Relaxed crystal structures

Na7LiO4 (R3m), relaxed in r2SCAN:
{"group": "R3m", "cell": {"a": 7.488, "c": 9.891}, "sites": [["Li", "3a", 0, 0, 0.968], ["Na", "3a", 0, 0, 0.534], ["Na", "9b", 0.1686, 0.8314, 0.3705], ["Na", "9b", 0.8498, 0.1502, 0.1884], ["O", "3a", 0, 0, 0.3034], ["O", "9b", 0.8441, 0.1559, 0.9441]]}

Na6CdO4 (P63mc), relaxed in r2SCAN:
{"group": "P6_3mc", "cell": {"a": 7.793, "c": 5.94}, "sites": [["Na", "6c", 0.1385, 0.8615, 0.535], ["Na", "6c", 0.5396, 0.4604, 0.3756], ["Cd", "2b", "1/3", "2/3", 0.2688], ["O", "2b", "1/3", "2/3", 0.6295], ["O", "6c", 0.1809, 0.8191, 0.1408]]}

Na6CdO4 (P42/nmc), relaxed in r2SCAN:
{"group": "P4_2/nmc", "origin": 2, "cell": {"a": 7.6, "c": 5.471}, "sites": [["Na", "4d", 0.25, 0.25, 0.1864], ["Na", "8f", 0.0344, 0.9656, 0.25], ["Cd", "2b", 0.75, 0.25, 0.25], ["O", "8g", 0.25, 0.0083, 0.9489]]}

Na7LiO4 (P42/mmc), relaxed in r2SCAN:
{"group": "P4_2/mmc", "cell": {"a": 7.651, "c": 5.396}, "sites": [["Li", "2e", 0, 0, 0.25], ["Na", "2f", 0.5, 0.5, 0.25], ["Na", "4i", 0, 0.5, 0.2507], ["Na", "8n", 0.2439, 0.2439, 0.25], ["O", "4j", 0.2286, 0, 0], ["O", "4m", 0.2472, 0.5, 0]]}
